Relaxed crystal structures

ArSe2 (P6/mmm), relaxed in r2SCAN+rVV10:
{"group": "P6/mmm", "cell": {"a": 5.435, "c": 10.437}, "sites": [["Ar", "2e", 0, 0, 0.1727], ["Se", "4h", "1/3", "2/3", 0.3969]]}

ArSe2 (P21), relaxed in r2SCAN+rVV10:
{"group": "P2_1", "cell": {"a": 5.006, "b": 4.179, "c": 26.876, "beta": 87.6}, "sites": [["Se", "2a", -0.0083, 0.2265, 0.0714], ["Se", "2a", 0.3207, 0.8769, 0.1033], ["Se", "2a", 0.6631, 0.8779, 0.0389], ["Se", "2a", -0.0231, 0.728, 0.2137], ["Se", "2a", 0.3091, 0.3918, 0.2457], ["Se", "2a", 0.6485, 0.378, 0.1815], ["Ar", "2a", 0.7875, 1.138, 0.3358], ["Ar", "2a", 0.2734, 0.6387, 0.396], ["Ar", "2a", 0.7573, 1.1386, 0.4678]]}

ArSe2 (R-3), relaxed in r2SCAN+rVV10:
{"group": "R-3", "cell": {"a": 11.4, "c": 9.754}, "sites": [["Se", "18f", 0.1449, -0.063, -0.0527], ["Ar", "9e", 0.5, 0, 0]]}

ArSe2 (P2), relaxed in r2SCAN+rVV10:
{"group": "P2", "cell": {"a": 9.827, "b": 4.082, "c": 7.771, "beta": 93.71}, "sites": [["Se", "1a", 0, 0.2275, 0], ["Se", "1c", 0.5, 0.235, 0], ["Se", "2e", 0.1771, 0.8735, 0.1084], ["Se", "2e", 0.6749, 0.8824, 0.1159], ["Ar", "1b", 0, 0.8713, 0.5], ["Ar", "2e", 0.3219, 0.4049, 0.4797]]}

ArSe2 (P21), relaxed in r2SCAN+rVV10:
{"group": "P2_1", "cell": {"a": 5.025, "b": 4.206, "c": 104.868, "beta": 89.09}, "sites": [["Se", "2a", -0.0008, 0.2254, 0.018], ["Se", "2a", 0.3316, 0.8781, 0.0262], ["Se", "2a", 0.6668, 0.8781, 0.0098], ["Se", "2a", -0.0024, 0.7254, 0.0541], ["Se", "2a", 0.33, 0.3781, 0.0623], ["Se", "2a", 0.6652, 0.3781, 0.0459], ["Se", "2a", -0.004, 0.2255, 0.0902], ["Se", "2a", 0.3283, 0.8782, 0.0984], ["Se", "2a", 0.6636, 0.8782, 0.082], ["Se", "2a", -0.0056, 0.7256, 0.1263], ["Se", "2a", 0.3267, 0.3784, 0.1345], ["Se", "2a", 0.662, 0.3783, 0.1181], ["Se", "2a", -0.0073, 0.2258, 0.1624], ["Se", "2a", 0.3251, 0.8785, 0.1706], ["Se", "2a", 0.6604, 0.8785, 0.1542], ["Se", "2a", -0.0088, 0.726, 0.1984], ["Se", "2a", 0.3236, 0.379, 0.2067], ["Se", "2a", 0.6588, 0.3786, 0.1903], ["Se", "2a", -0.0103, 0.2262, 0.2346], ["Se", "2a", 0.3224, 0.8786, 0.2427], ["Se", "2a", 0.6573, 0.8792, 0.2264], ["Se", "2a", -0.0096, 0.728, 0.2708], ["Se", "2a", 0.3267, 0.3946, 0.2789], ["Se", "2a", 0.6582, 0.3799, 0.2625], ["Ar", "2a", 0.8168, 0.1437, 0.3019], ["Ar", "2a", 0.3109, 0.6449, 0.3173], ["Ar", "2a", 0.8048, 0.1455, 0.3356], ["Ar", "2a", 0.2991, 0.6459, 0.3524], ["Ar", "2a", 0.7932, 0.1462, 0.37], ["Ar", "2a", 0.2875, 0.6465, 0.3872], ["Ar", "2a", 0.7817, 0.1467, 0.4046], ["Ar", "2a", 0.2759, 0.6469, 0.4219], ["Ar", "2a", 0.7701, 0.1471, 0.4393], ["Ar", "2a", 0.2644, 0.6472, 0.4566], ["Ar", "2a", 0.7586, 0.1473, 0.474], ["Ar", "2a", 0.2529, 0.6473, 0.4913]]}

ArSe2 (P2), relaxed in r2SCAN+rVV10:
{"group": "P2", "cell": {"a": 5.021, "b": 58.649, "c": 7.463, "beta": 89.94}, "sites": [["Se", "1a", 0, 0.0165, 0], ["Se", "2e", 0.3297, -0.0093, 0.107], ["Se", "1b", 0, 0.0513, 0.5], ["Se", "2e", 0.3302, 0.0258, 0.6113], ["Se", "1a", 0, 0.0879, 0], ["Se", "2e", 0.3341, 0.0629, 0.1153], ["Se", "1b", 0, 0.1252, 0.5], ["Se", "2e", 0.3331, 0.1, 0.6137], ["Se", "1a", 0, 0.1615, 0], ["Se", "2e", 0.3331, 0.1364, 0.1141], ["Se", "1b", 0, 0.1984, 0.5], ["Se", "2e", 0.3333, 0.1732, 0.6142], ["Se", "1a", 0, 0.2351, 0], ["Se", "2e", 0.3332, 0.2099, 0.1141], ["Se", "1b", 0, 0.2717, 0.5], ["Se", "2e", 0.3332, 0.2466, 0.6142], ["Se", "1a", 0, 0.3085, 0], ["Se", "2e", 0.3332, 0.2833, 0.1142], ["Se", "1b", 0, 0.3451, 0.5], ["Se", "2e", 0.3332, 0.32, 0.6142], ["Se", "1a", 0, 0.3818, 0], ["Se", "2e", 0.3333, 0.3567, 0.1142], ["Se", "1b", 0, 0.4187, 0.5], ["Se", "2e", 0.3329, 0.3935, 0.6139], ["Se", "1a", 0, 0.455, 0], ["Se", "2e", 0.3335, 0.43, 0.1144], ["Se", "1b", 0, 0.4924, 0.5], ["Se", "2e", 0.3335, 0.4672, 0.6142], ["Se", "1a", 0, 0.5287, 0], ["Se", "2e", 0.3309, 0.5037, 0.1132], ["Se", "1b", 0, 0.5634, 0.5], ["Se", "2e", 0.3349, 0.5393, 0.6154], ["Ar", "1c", 0.5, 0.5816, 0], ["Ar", "2e", -0.0035, 0.617, 0.244], ["Ar", "1c", 0.5, 0.6482, 0], ["Ar", "1d", 0.5, 0.6477, 0.5], ["Ar", "2e", 0, 0.6798, 0.2503], ["Ar", "1c", 0.5, 0.7113, 0], ["Ar", "1d", 0.5, 0.7112, 0.5], ["Ar", "2e", 0, 0.7429, 0.25], ["Ar", "1c", 0.5, 0.7745, 0], ["Ar", "1d", 0.5, 0.7745, 0.5], ["Ar", "2e", 0, 0.8061, 0.2499], ["Ar", "1c", 0.5, 0.8378, 0], ["Ar", "1d", 0.5, 0.8376, 0.5], ["Ar", "2e", 0, 0.8693, 0.2491], ["Ar", "1c", 0.5, 0.9013, 0], ["Ar", "1d", 0.5, 0.9002, 0.5], ["Ar", "2e", -0.0063, 0.933, 0.2432], ["Ar", "1d", 0.5, 0.9606, 0.5]]}

ArSe2 (C2/c), relaxed in r2SCAN+rVV10:
{"group": "C2/c", "cell": {"a": 10.256, "b": 14.321, "c": 11.133, "beta": 99.91}, "sites": [["Ar", "8f", 0.0677, 0.1748, 0.47], ["Ar", "8f", 0.1083, 0.4131, 0.4357], ["Se", "8f", 0.092, 0.3454, 0.8289], ["Se", "8f", 0.1086, 0, 0.7307], ["Se", "8f", 0.2309, 0.1011, 0.8721], ["Se", "8f", 0.2503, 0.244, 0.7756]]}
